Relaxed surfaces of Ag2HgF5 (C2/c)

Miller indices refer to the conventional cell with roughly a = 15.3 Å, b = 5.6 Å, c = 6.0 Å, beta = 92.9°. A slab's termination, or an adsorbate's site, needn't be the most stable one. Unless it was free, the lattice is the bulk crystal's, which may come from another functional.

A (511) slab (40 Ag, 100 F and 20 Hg atoms), relaxed in r2SCAN with the first 58 atoms held:
160
Lattice="12.6875 0 0 1.5916 16.171 0 0 0 26.5383" pbc="T T F"
F 8.174 7.797 11.23
F 8.97 15.882 11.23
F 12.46 3.232 11.3
F 4.929 6.822 11.322
F 13.256 11.317 11.3
F 5.724 14.907 11.322
F 2.217 5.293 11.63
F 3.013 13.379 11.63
Hg 5.195 0.526 11.762
Hg 5.593 4.568 11.762
Hg 5.991 8.611 11.762
Hg 6.389 12.654 11.762
F 8.97 3.844 11.895
F 9.766 11.929 11.895
F 6.258 2.315 12.203
F 11.414 5.905 12.225
F 7.054 10.401 12.203
F 12.21 13.991 12.225
F 3.012 1.34 12.295
F 3.808 9.426 12.295
Ag 9.136 5.917 12.528
F 1.208 8.002 12.532
Ag 9.932 14.003 12.528
F 2.004 16.088 12.532
Ag 8.651 1.791 12.584
Ag 9.447 9.877 12.584
Ag 11.56 3.874 13.288
F 7.111 5.748 13.341
Ag 11.87 7.834 13.344
Ag 12.356 11.96 13.288
F 7.907 13.834 13.341
Ag 12.666 15.919 13.344
F 4.511 4.325 13.577
F 9.593 7.845 13.647
F 5.307 12.411 13.577
F 10.389 15.931 13.647
F 1.265 3.35 13.67
F 2.061 11.436 13.67
F 11.241 1.822 13.977
F 12.037 9.907 13.977
Hg 1.93 1.097 14.11
Hg 2.328 5.14 14.11
Hg 2.726 9.182 14.11
Hg 3.124 13.225 14.11
F 5.306 0.372 14.243
F 6.102 8.458 14.243
F 7.75 2.434 14.573
F 12.832 5.954 14.643
F 3.39 6.929 14.55
F 8.546 10.519 14.573
F 13.628 14.039 14.643
F 4.186 15.014 14.55
Ag 5.473 2.445 14.876
F 10.232 4.531 14.879
Ag 5.783 6.405 14.932
Ag 6.269 10.531 14.876
F 11.027 12.616 14.879
Ag 6.579 14.491 14.932
F 3.151 2.834 7.512
F 3.947 10.92 7.512
F 5.126 4.882 7.695
F 5.922 12.968 7.695
F 8.067 6.993 7.812
F 8.862 15.079 7.812
Ag 3.073 4.81 8.201
Ag 3.869 12.895 8.201
Ag 3.011 0.862 8.327
Ag 3.807 8.947 8.327
F 7.762 2.353 8.38
F 8.557 10.439 8.38
Ag 5.55 2.858 8.645
Ag 6.346 10.944 8.645
Ag 5.963 6.677 8.69
Ag 6.758 14.762 8.69
F 3.352 6.841 8.816
F 4.148 14.927 8.816
F 1.127 4.84 8.924
F 1.923 12.926 8.924
F 11.091 3.51 9.005
F 11.887 11.595 9.005
Hg 8.254 0.085 9.187
Hg 9.05 8.17 9.187
F 5.368 0.728 9.262
F 6.164 8.814 9.262
Hg 8.924 3.797 9.511
Hg 9.72 11.882 9.511
Ag 11.921 5.377 9.581
Ag 12.717 13.462 9.582
F 12.502 7.364 9.761
F 13.297 15.449 9.761
F 9.86 5.843 9.864
F 10.656 13.928 9.864
F 1.381 1.345 9.988
F 6.827 4.723 9.982
F 2.177 9.431 9.988
F 7.623 12.809 9.982
Ag 11.819 1.359 10.295
F 3.997 3.377 10.296
Ag 12.615 9.444 10.295
F 4.793 11.462 10.296
F 9.541 1.367 10.385
F 10.337 9.453 10.385
Ag 2.437 7.335 10.88
Ag 3.233 15.42 10.88
Ag 1.944 3.263 10.999
Ag 2.74 11.348 10.999
F 3.483 2.232 15.647
F 4.279 10.317 15.647
Ag 7.963 0.397 15.651
Ag 8.237 4.299 15.683
Ag 8.759 8.482 15.651
Ag 9.033 12.384 15.683
F 0.73 1.049 15.901
F 6.01 4.333 15.911
F 11.12 7.973 15.927
F 1.526 9.135 15.901
F 6.806 12.419 15.911
F 11.916 16.059 15.927
F 8.256 6.385 16.152
F 9.052 14.47 16.152
Hg 11.254 1.811 16.397
Hg 12.05 9.897 16.397
Hg 11.723 5.819 16.565
Hg 12.519 13.905 16.565
F 2.456 5.075 16.687
F 3.252 13.161 16.687
F 4.71 7.05 16.923
F 5.506 15.135 16.923
F 9.164 2.336 17.003
F 12.319 3.608 17.048
F 9.96 10.421 17.003
F 13.115 11.693 17.048
Ag 1.921 2.957 17.142
Ag 2.717 11.043 17.142
Ag 2.558 7.138 17.224
Ag 3.354 15.223 17.224
F 6.561 0.819 17.296
F 7.357 8.905 17.296
F 13.246 7.088 17.727
F 14.042 15.174 17.727
Ag 4.516 0.889 17.884
Ag 5.312 8.974 17.884
Ag 5.115 4.994 18.061
Ag 5.911 13.079 18.061
F 2.381 0.946 18.181
F 3.177 9.031 18.181
F 10.24 6.072 18.262
F 11.036 14.158 18.262
F 7.523 4.308 18.35
F 8.319 12.394 18.35
F 4.992 2.838 18.577
Hg 8.293 6.669 18.608
F 5.788 10.923 18.577
Hg 9.089 14.754 18.609
Hg 7.669 2.379 18.935
Hg 8.465 10.465 18.935
F 6.31 6.865 19.114
F 7.105 14.95 19.114
F 7.968 0.627 19.855
F 8.764 8.713 19.856

A (11-1) slab (24 Ag, 60 F and 12 Hg atoms), relaxed in r2SCAN:
96
Lattice="7.8259 0 0 3.5192 15.6681 0 0 0 25.5261" pbc="T T F"
F 8.2 5.602 7.248
F 6.047 13.436 7.248
Ag 7.268 3.269 7.663
Ag 6.197 6.977 7.723
Ag 5.115 11.103 7.663
Ag 4.044 14.811 7.723
F 0.479 1.351 7.773
F 6.152 9.185 7.773
F 5.638 4.81 7.858
F 3.485 12.644 7.858
F 3.006 3.593 8.081
F 8.679 11.427 8.081
F 3.345 7.403 8.303
F 9.017 15.237 8.303
Hg 2.768 1.75 8.822
Hg 1.77 5.633 8.774
Hg 8.441 9.584 8.822
Hg 7.443 13.467 8.774
F 8.195 7.655 9.418
F 6.041 15.489 9.418
F 5.285 2.283 9.588
F 3.131 10.117 9.588
F 8.036 3.816 9.725
F 5.883 11.65 9.725
Ag 6.382 0.483 9.909
Ag 5.23 4.431 9.889
Ag 4.229 8.317 9.909
Ag 3.077 12.265 9.889
F 5.557 6.62 10.229
F 3.403 14.454 10.229
F 2.982 5.372 10.462
F 8.654 13.206 10.462
F 2.333 2.08 11.24
F 8.006 9.914 11.24
F 7.456 1.376 11.544
F 5.302 9.21 11.544
Ag 7.128 7.51 11.68
Ag 4.975 15.344 11.68
Ag 8.248 3.497 11.795
Ag 6.094 11.331 11.795
F 5.254 4.047 11.944
F 3.101 11.882 11.944
F 4.942 0.254 11.955
F 2.788 8.088 11.955
F 8.23 5.601 12.14
F 6.077 13.435 12.14
Hg 3.826 2.211 12.763
Hg 2.749 6.128 12.763
Hg 9.499 10.045 12.763
Hg 8.422 13.962 12.763
F 5.094 6.656 13.386
F 10.767 14.49 13.386
F 2.398 0.375 13.582
F 2.71 4.169 13.571
F 8.07 8.209 13.582
F 8.383 12.003 13.571
Ag 7.23 0.926 13.731
Ag 5.077 8.76 13.732
Ag 6.196 4.747 13.846
Ag 4.043 12.581 13.846
F 8.022 3.047 13.982
F 5.869 10.881 13.982
F 5.319 2.342 14.286
F 3.166 10.176 14.286
F 2.517 6.885 15.064
F 8.189 14.719 15.064
F 7.768 5.637 15.297
F 5.614 13.471 15.297
Ag 1.27 3.94 15.617
Ag 8.094 7.826 15.637
Ag 6.942 11.774 15.617
Ag 5.941 15.66 15.637
F 7.442 0.607 15.801
F 5.289 8.441 15.801
F 2.367 2.14 15.939
F 8.04 9.974 15.939
F 5.13 4.602 16.108
F 2.976 12.436 16.108
Hg 4.884 2.673 16.704
Hg 2.73 10.507 16.704
Hg 3.729 6.624 16.752
Hg 9.401 14.458 16.752
F 2.154 4.854 17.223
F 7.826 12.688 17.223
F 4.646 0.83 17.445
F 2.493 8.664 17.445
F 7.686 7.447 17.668
F 5.533 15.281 17.668
F 7.173 3.071 17.753
Ag 7.127 5.28 17.803
F 5.019 10.905 17.753
Ag 4.974 13.114 17.803
Ag 0.384 1.154 17.863
Ag 6.056 8.988 17.863
F 5.125 6.654 18.278
F 10.797 14.488 18.278

A (021) slab (40 Ag, 100 F and 20 Hg atoms, net moment 0.2 μB), relaxed in r2SCAN with the first 78 atoms held:
160
Lattice="9.9494 0 0 2.1572 19.2236 0 0 0 29.0202" pbc="T T F"
F 5.472 8.864 11.747
F 6.55 18.476 11.747
Ag 4.204 4.557 11.812
Ag 5.282 14.169 11.812
F 8.88 3.362 11.91
F 9.958 12.974 11.91
Hg 7.61 7.825 11.992
Hg 8.689 17.437 11.992
F 5.262 2.676 12.073
F 6.341 12.288 12.073
Ag 9.938 1.481 12.171
F 9.749 6.786 12.237
Ag 11.017 11.093 12.171
F 10.827 16.397 12.237
F 1.639 8.898 12.355
F 2.718 18.509 12.355
F 2.432 1.362 12.575
F 6.871 5.525 12.586
F 3.51 10.973 12.575
F 7.95 15.137 12.586
Ag 6.848 1.665 13.192
Ag 7.927 11.277 13.192
Hg 10.217 4.975 13.251
Ag 3.637 8.286 13.31
Hg 11.296 14.587 13.251
Ag 4.716 17.898 13.31
F 3.614 4.425 13.916
F 8.053 8.589 13.927
F 4.693 14.037 13.916
F 9.132 18.201 13.927
F 8.846 1.053 14.147
F 9.924 10.665 14.147
F 0.736 3.165 14.265
Ag 10.496 8.47 14.331
F 1.815 12.777 14.265
Ag 11.575 18.082 14.331
F 5.223 7.274 14.429
F 6.301 16.886 14.429
Hg 2.875 2.126 14.51
Hg 3.953 11.737 14.51
F 1.605 6.589 14.591
F 2.684 16.201 14.591
Ag 6.281 5.393 14.69
Ag 7.36 15.005 14.69
F 5.013 1.086 14.755
F 6.092 10.698 14.755
F 6.853 3.198 14.874
F 7.932 12.81 14.874
F 8.724 5.274 15.093
F 3.214 9.438 15.104
F 9.803 14.886 15.093
F 4.293 19.05 15.104
Ag 3.191 5.577 15.71
Ag 4.27 15.189 15.71
Ag 8.851 2.586 15.828
Hg 6.56 8.888 15.769
Ag 9.929 12.198 15.828
Hg 7.639 18.5 15.769
F 3.318 2.89 16.445
F 9.907 8.338 16.434
F 4.396 12.502 16.445
F 10.985 17.949 16.434
F 5.189 4.966 16.665
F 6.268 14.577 16.665
Ag 5.761 2.771 16.849
F 7.029 7.077 16.783
Ag 6.839 12.382 16.849
F 8.107 16.689 16.783
F 0.487 1.575 16.947
F 1.566 11.187 16.947
Hg 9.167 6.038 17.028
Hg 10.246 15.65 17.028
F 6.819 0.889 17.11
F 7.898 10.501 17.11
Ag 2.624 9.306 17.208
Ag 3.703 18.917 17.208
F 1.356 4.999 17.274
F 2.435 14.611 17.274
F 1.385 2.967 7.549
F 2.514 12.651 7.523
F 8.485 9.06 7.745
Ag 2.077 0.969 8.267
Ag 3.056 10.575 8.262
Hg 8.872 7.23 8.407
F 4.166 8.886 9.029
F 5.373 18.503 8.999
F 9.305 5.408 9.079
F 2.787 6.206 9.079
F 3.949 15.897 9.074
Hg 1.461 3.967 9.339
Hg 2.652 13.582 9.309
F 7.61 2.77 9.435
F 8.703 12.479 9.387
Ag 4.794 6.926 9.47
Ag 9.476 10.54 9.485
Ag 5.954 16.539 9.482
Ag 8.435 0.874 9.634
F 4.71 12.227 9.605
F 3.615 2.668 9.665
F 10.374 8.637 9.739
F 11.36 18.175 9.67
F 0.674 1.654 10.015
F 5.445 4.984 9.959
F 6.927 7.3 9.964
F 1.675 11.34 9.983
F 6.48 14.557 9.951
F 8.006 16.845 10.027
Ag 1.787 7.313 10.731
Ag 2.864 17.02 10.651
Hg 4.089 1.018 10.766
Hg 5.184 10.615 10.75
Ag 7.253 4.248 10.866
Ag 8.298 13.85 10.893
F 2.715 14.36 11.181
F 6.955 0.478 11.325
F 1.67 4.708 11.262
F 8.07 10.07 11.322
F 3.648 6.676 11.817
F 4.626 16.296 11.787
F 3.28 7.179 17.233
F 4.259 16.799 17.203
F 8.744 3.774 17.695
F 9.786 13.405 17.698
F 5.192 9.115 17.839
F 6.236 18.766 17.758
Ag 9.558 9.625 18.127
Ag 8.446 0.004 18.154
Hg 1.66 3.233 18.254
Hg 2.723 12.86 18.27
Ag 6.12 16.162 18.289
Ag 5.043 6.455 18.369
F 5.076 2.597 19.005
F 9.85 6.63 18.993
F 6.231 12.135 19.037
F 1.427 8.918 19.069
F 10.929 16.174 19.056
F 2.462 18.491 19.061
F 6.496 5.3 19.35
F 7.482 14.838 19.282
F 2.134 1.584 19.355
Ag 7.264 3.377 19.386
F 3.197 11.248 19.416
Ag 1.953 6.936 19.538
Ag 8.381 12.935 19.536
Ag 3.112 16.548 19.55
F 8.089 1.482 19.585
F 9.153 10.996 19.633
Hg 4.289 0.285 19.681
Hg 5.255 9.893 19.711
F 3.957 7.578 19.946
F 5.119 17.269 19.941
F 8.551 18.067 19.941
F 2.534 4.972 20.021
F 3.74 14.589 19.992
Hg 8.984 16.245 20.613
Ag 3.672 3.283 20.753
Ag 4.851 12.9 20.758
F 9.371 14.414 21.275
F 4.364 1.285 21.471
F 5.393 10.824 21.497

A (111) slab (24 Ag, 60 F and 12 Hg atoms), relaxed in r2SCAN with the first 32 atoms held:
96
Lattice="9.9494 0 0 -0.4784 12.4618 0 0 0 25.6744" pbc="T T F"
F 0.578 0.217 11.085
F 5.314 6.448 11.085
F 3.456 1.511 11.275
F 8.192 7.742 11.275
Hg 1.318 2.561 11.471
Hg 8.66 5.676 11.471
Hg 6.053 8.792 11.471
Hg 3.446 11.907 11.471
F 9.129 3.611 11.666
F 3.915 9.841 11.666
F 2.057 4.904 11.856
F 6.793 11.135 11.856
F 5.296 3.395 12.237
F 0.082 9.626 12.237
Ag 7.294 2.449 12.862
Ag 2.08 8.68 12.862
Ag 4.724 5.477 12.955
Ag 9.46 11.708 12.955
F 5.262 0.379 13.349
F 7.167 5.205 13.277
F 0.048 6.61 13.349
F 1.953 11.436 13.277
F 8.88 1.072 13.477
F 1.761 2.478 13.549
F 3.666 7.303 13.477
F 6.496 8.708 13.549
Ag 4.204 2.205 13.871
Ag 8.939 8.436 13.871
Ag 1.634 5.233 13.964
Ag 6.37 11.464 13.964
F 3.632 4.287 14.59
F 8.367 10.518 14.59
F 9.269 4.121 7.266
F 4.055 10.352 7.266
F 2.454 1.137 7.369
F 2.042 5.13 7.392
F 7.189 7.368 7.369
F 6.778 11.361 7.393
Hg 2.362 3.159 7.526
Hg 7.098 9.39 7.526
Hg 9.573 6.111 7.608
Hg 4.359 12.342 7.608
F 5.109 1.909 7.743
F -0.105 8.14 7.743
F 8.979 0.911 8.554
F 3.765 7.142 8.554
Ag 1.04 0.025 8.92
Ag 5.775 6.256 8.92
Ag 8.42 2.982 9.02
Ag 3.206 9.213 9.02
F 7.43 4.885 9.337
F 2.216 11.116 9.337
F 0.93 2.708 9.394
F 5.665 8.939 9.394
F 3.757 4.13 9.474
F 8.492 10.36 9.475
F 0.279 6.212 9.843
F 5.014 12.443 9.843
Ag 5.238 2.579 9.987
Ag 2.677 5.924 10.017
Ag 0.024 8.81 9.987
Ag 7.413 12.155 10.018
F 7.341 1.821 10.629
F 2.127 8.052 10.629
F 6.826 2.862 15.036
F 9.685 3.843 15.048
F 1.612 9.093 15.036
F 4.471 10.074 15.048
Hg 7.718 5.116 15.367
Hg 2.504 11.347 15.367
F 3.401 1.246 15.533
Hg 0.325 1.898 15.505
F 8.136 7.477 15.533
Hg 5.06 8.129 15.505
F 5.556 6.116 15.793
F 0.342 12.347 15.793
F 1.414 5.775 15.945
F 6.15 12.006 15.945
Ag 6.453 1.947 16.92
Ag 3.627 5.099 16.879
Ag 1.239 8.177 16.92
Ag 8.362 11.33 16.879
F 8.44 1.144 17.024
F 3.227 7.375 17.024
F 4.777 3.219 17.212
F 9.512 9.45 17.212
F 1.571 2.892 17.495
F 8.227 5.231 17.451
F 6.306 9.123 17.495
F 3.013 11.462 17.451
Ag 3.283 1.383 17.791
Ag 0.635 4.81 17.835
Ag 8.018 7.614 17.791
Ag 5.37 11.041 17.835
F 5.564 0.687 18.396
F 0.35 6.918 18.396

A (512) slab (24 Ag, 60 F and 12 Hg atoms, net moment 1.5 μB), relaxed in r2SCAN with the first 33 atoms held:
96
Lattice="9.9494 0 0 0.543 12.5965 0 0 0 27.1618" pbc="T T F"
Hg 6.596 12.338 11.659
F 8.893 7.883 12.052
Ag 2.623 11.008 12.084
Ag 9.482 9.983 12.241
F 8.441 2.163 12.275
F 7.039 10.383 12.371
F 6.635 4.511 12.535
F 0.518 5.121 12.519
Hg 5.546 8.533 12.62
F 0.625 11.946 12.722
F 4.458 12.555 12.705
F 4.053 6.683 12.869
F 2.109 2.307 12.965
Ag 1.61 7.084 12.999
Ag 8.47 6.058 13.156
F 2.2 9.183 13.188
Hg 4.496 4.728 13.581
F 6.793 0.274 13.974
Ag 0.523 3.398 14.006
Ag 7.382 2.373 14.163
F 6.884 7.15 14.197
F 4.939 2.773 14.293
F 8.91 10.107 14.44
Hg 3.446 0.923 14.542
F 5.078 9.498 14.457
F 8.475 4.336 14.643
F 2.358 4.945 14.626
F 2.496 11.67 14.791
F 0.552 7.294 14.887
Ag 10.003 12.071 14.921
F 0.1 1.573 15.11
Ag 6.913 11.045 15.077
Hg 2.939 9.715 15.503
F 8.025 12.535 7.423
F 0.815 0.183 7.759
Ag 5.749 1.081 8.298
Hg 9.286 1.405 8.335
F 7.392 8.882 8.427
F 7.68 2.656 8.649
F 3.736 7.636 8.73
F 2.763 10.203 8.712
Ag 3.482 12.176 8.65
F 3.677 1.601 8.783
Hg 8.315 10.868 8.814
F 10.204 6.82 8.856
Ag 1.65 8.452 9.042
Ag 5.091 9.396 9.131
F 5.817 5.23 9.237
F 6.038 11.45 9.386
Hg 8.17 7.307 9.776
F 9.8 9.557 9.896
F 0.54 2.755 10.035
Ag 4.079 6.015 10.075
Ag 0.932 4.932 10.173
F 8.736 12.517 10.291
F 8.489 5.281 10.531
Hg 6.849 3.667 10.555
F 1.884 0.151 10.71
F 6.084 7.661 10.712
F 5.683 1.699 10.86
F 2.242 6.757 10.851
Ag 3.185 2.107 10.991
F 3.994 4.208 11.181
F 4.266 9.984 11.225
Ag 0.136 1.164 11.455
F 5.178 5.319 15.939
F 5.275 11.952 16.041
Ag 5.999 7.352 16.137
F 3.523 7.789 16.101
F 6.963 9.263 16.22
F 6.702 2.667 16.297
F 3.112 1.753 16.467
Hg 2.023 5.896 16.507
Ag 9.41 8.375 16.501
F 0.848 10.042 16.485
F 0.514 4.001 16.595
F 8.291 6.64 16.795
Ag 4.913 3.49 17.045
Ag 8.098 4.515 17.016
F 9.4 12.482 17.351
Hg 0.92 2.183 17.488
F 3.158 4.258 17.775
F 1.457 7.264 18.008
Ag 3.86 0.047 18.065
Ag 7.218 1.091 18.214
F 5.488 7.948 18.199
F 8.6 2.705 18.309
F 8.547 9.406 18.345
F 1.492 0.484 18.509
F 5.253 1.945 18.515
Ag 3.114 8.659 18.52
Ag 6.476 9.817 18.525
Hg 10.378 11.108 18.591
F 4.476 10.412 18.689
F 6.932 11.833 18.698
F 1.564 9.935 19.764

A (512) slab (40 Ag, 100 F and 20 Hg atoms, net moment 3.6 μB), relaxed in r2SCAN with the first 33 atoms held:
160
Lattice="9.9494 0 0 0.543 12.5965 0 0 0 34.8485" pbc="T T F"
Hg 2.939 9.715 15.503
F 5.236 5.261 15.896
Ag 8.915 8.385 15.928
Ag 5.825 7.36 16.084
F 5.327 12.137 16.119
F 3.382 7.76 16.214
F 2.978 1.889 16.379
F 6.811 2.498 16.362
Hg 1.889 5.91 16.463
F 0.801 9.932 16.548
F 6.918 9.323 16.565
F 0.396 4.061 16.712
Ag 7.903 4.461 16.842
F 8.944 12.281 16.808
Ag 4.813 3.436 16.999
F 8.493 6.56 17.031
Hg 0.839 2.106 17.424
Ag 6.816 0.776 17.849
F 3.679 10.248 17.817
F 3.227 4.527 18.04
Ag 4.268 12.347 18.006
F 1.283 0.151 18.136
F 1.421 6.875 18.3
F 5.254 7.485 18.284
Hg 10.282 10.897 18.385
F 4.818 1.713 18.487
F 8.65 2.323 18.47
F 8.789 9.047 18.634
F 6.844 4.671 18.73
Ag 6.346 9.448 18.764
Ag 3.256 8.423 18.921
F 6.936 11.547 18.953
Hg 9.232 7.092 19.346
F 7.991 12.513 7.492
F 0.843 0.185 7.807
Ag 5.768 1.197 8.338
Hg 9.27 1.379 8.331
F 7.221 8.855 8.443
F 7.706 2.658 8.65
F 3.651 7.616 8.744
F 3.642 1.584 8.794
Ag 3.417 12.155 8.785
F 10.133 6.743 8.872
Hg 8.101 10.83 8.914
F 2.654 10.194 8.961
Ag 1.574 8.392 9.083
F 5.846 5.258 9.241
Ag 4.999 9.395 9.276
F 5.774 11.589 9.311
Hg 8.093 7.257 9.733
F 9.682 9.428 9.782
F 0.595 2.71 10.054
Ag 4.078 6.008 10.063
Ag 0.835 4.892 10.223
F 8.638 12.543 10.27
Hg 6.751 3.691 10.648
F 8.396 5.224 10.587
F 1.79 0.166 10.824
F 6.044 7.583 10.752
F 5.632 1.776 10.875
F 2.233 6.656 10.874
Ag 3.147 2.143 10.958
F 4.103 4.236 11.219
F 4.308 10.087 11.408
Ag 9.953 1.178 11.474
F 7.24 10.226 11.524
Hg 6.559 12.301 11.599
F 8.889 7.697 11.995
F 8.285 2.272 12.152
Ag 9.565 9.814 12.164
Ag 2.552 11.018 12.164
F 3.965 0.105 12.612
F 0.453 5.077 12.639
Hg 5.702 8.604 12.631
F 0.52 11.885 12.687
F 6.612 4.49 12.773
F 2.105 2.397 12.913
F 4.095 6.853 12.962
Ag 1.641 7.015 13.024
Ag 8.47 5.995 13.216
F 2.039 9.199 13.206
Hg 4.5 4.833 13.601
F 6.744 0.158 13.81
Ag 0.51 3.361 14.008
Ag 7.228 2.403 14.087
F 6.927 7.185 14.174
F 4.847 2.81 14.345
F 5.107 9.587 14.444
F 8.739 10.081 14.413
Hg 3.418 0.97 14.5
F 2.381 4.943 14.63
F 8.558 4.341 14.699
F 2.532 11.666 14.728
F 0.554 7.303 14.896
Ag 10.003 12.01 14.916
F 0.183 1.539 15.064
Ag 6.938 11.094 15.174
Ag 5.275 5.735 19.71
F 1.441 2.655 19.83
Ag 2.202 4.74 19.974
F 9.751 5.151 19.99
F 1.655 9.422 20.021
F 9.868 11.825 20.227
F 3.691 12.506 20.215
Hg 8.223 3.303 20.308
F 7.06 7.39 20.302
F 6.657 1.51 20.448
F 3.415 6.704 20.386
F 5.302 9.659 20.684
Ag 4.237 1.866 20.754
F 4.72 4.007 20.893
Ag 1.153 0.85 20.954
Hg 7.758 12.21 21.236
F 7.519 4.788 21.63
Ag 3.753 10.786 21.643
F 9.149 1.57 21.787
F 9.787 7.681 21.793
Ag 0.591 9.794 21.921
F 8.118 10.236 21.929
F 1.62 5.196 22.141
Hg 6.819 8.254 22.199
F 5.593 12.387 22.197
F 1.833 11.679 22.255
Ag 2.746 7.037 22.629
F 3.167 2.044 22.683
Ag 9.602 5.787 22.718
F 5.129 6.635 22.852
F 3.401 9.081 22.885
Hg 5.729 4.651 23.113
F 6.159 2.646 23.516
F 9.403 3.898 23.564
F 7.915 6.513 23.737
F 7.473 0.065 23.773
Ag 8.542 1.979 23.811
F 6.431 9.078 24.099
F 9.888 10.205 24.066
Hg 4.905 0.612 24.165
F 3.623 4.563 24.249
F 3.804 11.482 24.246
Ag 2.187 3.033 24.251
F 0.913 1.407 24.367
Ag 1.504 11.877 24.78
F 2.159 7.246 24.919
Ag 8.055 10.83 24.877
Hg 4.292 9.676 25.205
F 6.212 11.431 25.612
F 4.286 1.879 25.741
Ag 7.086 7.389 25.72
F 8.017 2.713 25.77
F 1.2 4.123 25.769
Ag 9.07 4.612 26.02
Ag 0.53 8.523 25.959
F 2.033 10.087 26.013
Ag 5.724 3.462 26.129
Hg 3.122 5.947 26.181
F 4.757 7.907 26.198
F 7.015 5.2 26.286
F 9.617 6.604 26.295
F 8.374 9.271 26.255
F 4.139 4.692 27.361

A (112) slab (24 Ag, 60 F and 12 Hg atoms, net moment 0.9 μB), relaxed in r2SCAN with the first 40 atoms held:
96
Lattice="7.8259 0 0 -3.7849 12.0267 0 0 0 29.6643" pbc="T T F"
Hg -0.307 4.61 11.671
Ag 0.254 11.511 11.851
F 1.054 3.01 12.01
F -1.007 9.411 12.229
F 6.108 1.522 12.318
F 3.987 8.06 12.614
Ag 4.124 5.878 12.709
F 3.667 3.628 12.816
Hg 0.596 0.861 12.951
F 1.566 10.121 13.086
Ag 1.109 7.871 13.192
F 1.246 5.689 13.287
F 2.909 0.201 13.584
F 6.24 4.338 13.672
F 4.179 10.739 13.891
Ag 4.979 2.238 14.05
Hg -2.286 9.14 14.23
Ag 2.059 4.015 14.41
F -0.925 7.54 14.569
F 0.798 1.914 14.788
F 4.129 6.052 14.877
F 5.792 0.563 15.173
Ag 2.144 10.408 15.268
F 1.688 8.158 15.374
Hg -1.384 5.391 15.51
F 3.371 2.624 15.645
Ag 2.915 0.375 15.751
F -0.733 10.219 15.846
F 0.93 4.731 16.143
F 4.261 8.868 16.231
F 5.984 3.242 16.45
Ag 2.999 6.768 16.609
Hg -0.481 1.643 16.789
Ag 0.08 8.545 16.969
F 0.88 0.043 17.128
F -1.181 6.444 17.347
F 2.149 10.582 17.435
F 3.813 5.093 17.732
Ag 3.95 2.911 17.827
F 3.493 0.662 17.933
F -1.132 4.473 7.273
F 3.402 10.607 7.296
Ag 4.333 8.674 7.663
Hg 0.523 3.559 7.929
F 3.595 6.439 7.905
Ag 1.484 10.715 8.116
F 5.114 0.734 8.21
F 1.587 8.664 8.269
F 2.335 2.724 8.363
F -1.623 7.544 8.51
F 0.079 1.281 8.788
Ag 5.243 5.253 8.884
F -0.592 10.671 8.994
Hg 1.724 0.114 9.058
Ag 2.244 6.995 9.406
F 1.022 4.959 9.777
F 4.329 9.22 9.89
F 6.027 3.479 9.957
Ag 5.872 1.358 10.16
Hg -1.246 8.408 10.375
Ag 2.99 3.371 10.534
F 1.97 11.194 10.484
F 3.568 5.616 10.573
F 3.227 1.155 10.724
F 1.08 7.782 10.979
F -3.127 11.734 11.182
F -1.649 6.239 11.339
Ag 3.199 9.767 11.587
Hg 4.482 9.935 18.041
F 1.284 7.1 18.056
Ag 1.099 4.869 18.395
F 1.126 2.65 18.518
F 6.124 1.303 18.759
F -1.19 8.808 18.769
F 3.684 7.821 18.988
Hg 5.477 6.454 19.186
Ag 1.033 11.296 19.153
F -1.039 4.607 19.506
Ag 1.988 1.049 19.6
F -3.119 10.87 19.892
F 4.012 2.966 19.996
Ag 2.021 7.786 20.351
F 2.081 9.866 20.404
F -0.614 11.577 20.528
Hg 6.389 2.537 20.566
F 1.92 5.658 20.562
Ag -1.47 9.354 21.028
F 0.538 1.48 21.135
Ag 3.963 4.892 21.216
F 5.114 7.031 21.283
F 0.268 7.844 21.504
F 5.724 0.497 21.61
Ag -0.512 5.775 21.699
Hg 3.521 11.35 22.012
F 5.931 4.061 22.128
F -2.871 10.14 22.694
